Relaxed structures: P63/mmc AuSn(10-11) on Fm-3m NaI(100)

2 cells of AuSn(10-11) on 3 of NaI(100), with [1-210] along [011]; the film is strained by +4.1% and +0.6% in the plane and −2.8% along its normal. The learned potential PET-MAD placed the film on the substrate, for up to three pairs of terminations. DFT then relaxed up to 6 Å on each side of the interface, with the rest of the substrate held and the rest of the film rigid, and the same atoms of each slab alone.

The interface (16 Au, 18 I, 18 Na and 16 Sn atoms), relaxed in r2SCAN+rVV10:
68
Lattice="4.512 0 0 0 13.5359 0 0 0 43.2" pbc="T T F"
I 0.006 -0.001 7.19
I 0.006 4.511 7.19
I 0.006 9.023 7.19
Na 2.263 2.256 7.363
Na 2.263 6.768 7.363
Na 2.263 11.28 7.363
Na 0.012 0.005 10.4
Na 0.012 4.517 10.4
Na 0.012 9.028 10.4
I 2.259 2.257 10.466
I 2.259 6.769 10.466
I 2.259 11.281 10.466
I 0 0 13.622
Na 2.256 2.256 13.622
I 0 4.512 13.622
Na 2.256 6.768 13.622
I 0 9.024 13.622
Na 2.256 11.28 13.622
Na 0 0 16.813
I 2.256 2.256 16.813
Na 0 4.512 16.813
I 2.256 6.768 16.813
Na 0 9.024 16.813
I 2.256 11.28 16.813
I 0.006 0 19.974
Na 2.259 2.266 19.99
I 0.002 4.516 19.993
Na 2.257 6.777 19.955
Na 2.267 11.269 19.972
I 0.007 9.029 20.061
Na 0.034 0.084 23.111
I 2.292 6.754 23.122
I 2.264 2.276 23.171
Na 0.001 4.487 23.188
I 2.273 11.321 23.159
Na 4.505 9.063 23.419
Au 3.798 12.185 25.775
Au 1.608 5.467 25.888
Sn 3.908 1.139 26.648
Au 1.634 2.809 26.758
Sn 1.558 7.965 26.793
Au 3.812 9.597 26.817
Sn 3.884 4.519 27.024
Sn 1.533 11.332 27.072
Au 1.66 0.503 28.38
Au 3.832 7.303 28.496
Sn 1.623 3.021 29.704
Sn 3.891 9.844 29.729
Au 3.883 4.803 29.782
Au 1.621 11.626 29.855
Sn 1.595 6.66 30.044
Sn 3.901 13.46 29.983
Au 3.885 2.485 31.363
Au 1.629 9.253 31.363
Sn 3.886 5.023 32.757
Sn 1.63 11.791 32.757
Au 3.883 0.088 32.887
Au 1.627 6.856 32.887
Sn 1.629 1.911 33.025
Sn 3.885 8.679 33.025
Au 1.63 4.448 34.456
Au 3.886 11.216 34.456
Sn 3.895 0.232 35.755
Au 1.646 1.794 35.797
Sn 1.639 7 35.755
Au 3.902 8.562 35.797
Sn 3.891 3.643 36.039
Sn 1.635 10.411 36.039

The strained slab of P63/mmc AuSn(10-11) alone (16 Au and 16 Sn atoms), relaxed in r2SCAN+rVV10:
32
Lattice="4.512 0 0 0 13.5359 0 0 0 24" pbc="T T F"
Au 1.641 5.499 7.055
Au 3.897 12.267 7.055
Sn 3.897 1.255 7.677
Sn 1.641 8.023 7.677
Au 1.642 2.844 7.877
Au 3.898 9.612 7.877
Sn 3.897 4.522 8.103
Sn 1.641 11.29 8.103
Au 1.64 0.536 9.463
Au 3.896 7.304 9.463
Sn 1.64 3.065 10.784
Sn 3.896 9.833 10.784
Au 3.895 4.864 10.871
Au 1.639 11.632 10.871
Sn 1.64 6.707 11.026
Sn 3.896 13.475 11.026
Au 3.896 2.505 12.405
Au 1.64 9.273 12.405
Sn 3.897 5.043 13.799
Sn 1.641 11.811 13.799
Au 3.894 0.108 13.929
Au 1.638 6.876 13.929
Sn 1.641 1.931 14.067
Sn 3.897 8.699 14.067
Au 1.641 4.468 15.498
Au 3.897 11.236 15.498
Sn 3.906 0.253 16.797
Au 1.657 1.814 16.839
Sn 1.65 7.021 16.797
Au 3.913 8.582 16.839
Sn 3.902 3.663 17.081
Sn 1.646 10.431 17.081

The interface (16 Au, 18 I, 18 Na and 16 Sn atoms), relaxed in r2SCAN+rVV10:
68
Lattice="4.512 0 0 0 13.5359 0 0 0 43.2" pbc="T T F"
I 0.006 -0.001 6.974
I 0.006 4.511 6.974
I 0.006 9.023 6.974
Na 2.263 2.256 7.147
Na 2.263 6.768 7.147
Na 2.263 11.28 7.147
Na 0.012 0.005 10.183
I 2.259 2.257 10.249
Na 0.012 4.517 10.183
I 2.259 6.769 10.249
Na 0.012 9.028 10.183
I 2.259 11.281 10.249
I 0 0 13.406
Na 2.256 2.256 13.406
I 0 4.512 13.406
Na 2.256 6.768 13.406
I 0 9.024 13.406
Na 2.256 11.28 13.406
Na 0 0 16.597
I 2.256 2.256 16.597
Na 0 4.512 16.597
I 2.256 6.768 16.597
Na 0 9.024 16.597
I 2.256 11.28 16.597
Na 2.263 6.764 19.731
I 0.006 9.036 19.728
I 0.007 0.03 19.8
Na 2.263 2.276 19.8
I 0.007 4.5 19.829
Na 2.262 11.292 19.769
I 2.269 6.834 22.855
Na 0.011 9.049 22.866
I 2.267 11.283 22.928
Na 0.008 13.503 22.979
I 2.269 2.265 23.087
Na 0.015 4.617 23.117
Sn 0.055 9.793 26.17
Sn 2.308 3.267 26.265
Au 0.051 5.033 26.321
Sn 2.307 6.604 26.293
Au 2.329 11.718 26.354
Sn 0.072 13.288 26.389
Au 0.053 2.286 27.653
Au 2.307 9.058 27.69
Sn 0.052 4.765 29.141
Sn 2.308 11.593 29.091
Au 2.309 6.615 29.206
Au 0.054 13.393 29.208
Sn 0.051 8.461 29.344
Sn 2.31 1.668 29.418
Au 2.307 4.257 30.757
Au 0.051 11.025 30.757
Sn 0.049 0.064 32.086
Sn 2.305 6.832 32.086
Au 2.306 1.903 32.293
Au 0.05 8.671 32.293
Sn 0.052 3.683 32.413
Sn 2.308 10.45 32.413
Au 0.046 6.235 33.707
Au 2.302 13.003 33.707
Sn 2.304 2.186 35.058
Sn 0.048 8.954 35.058
Au 0.049 3.93 35.299
Au 2.305 10.698 35.299
Sn 2.305 5.572 35.508
Sn 0.049 12.34 35.508
Au 0.047 1.317 36.275
Au 2.303 8.085 36.275

The strained slab of P63/mmc AuSn(10-11) alone (16 Au and 16 Sn atoms), relaxed in r2SCAN+rVV10:
32
Lattice="4.512 0 0 0 13.5359 0 0 0 24" pbc="T T F"
Sn 2.171 3.18 6.989
Sn 4.428 9.943 6.989
Au 4.336 5.042 7.205
Sn 2.082 6.587 7.168
Au 2.067 11.81 7.207
Sn 4.325 13.355 7.171
Au 4.46 2.327 8.474
Au 2.207 9.095 8.474
Sn 0.035 4.821 9.944
Sn 2.291 11.588 9.944
Au 2.246 6.665 10.028
Au 4.499 13.433 10.029
Sn 2.228 1.73 10.177
Sn 4.487 8.498 10.177
Au 2.309 4.3 11.575
Au 0.053 11.068 11.575
Sn 0.05 0.106 12.904
Sn 2.306 6.874 12.904
Au 2.307 1.946 13.111
Au 0.051 8.714 13.111
Sn 0.053 3.725 13.23
Sn 2.309 10.493 13.23
Au 0.048 6.277 14.525
Au 2.304 13.045 14.525
Sn 2.306 2.229 15.875
Sn 0.05 8.997 15.875
Au 0.051 3.973 16.117
Au 2.307 10.74 16.117
Sn 2.306 5.615 16.326
Sn 0.05 12.383 16.326
Au 0.048 1.36 17.092
Au 2.304 8.128 17.092
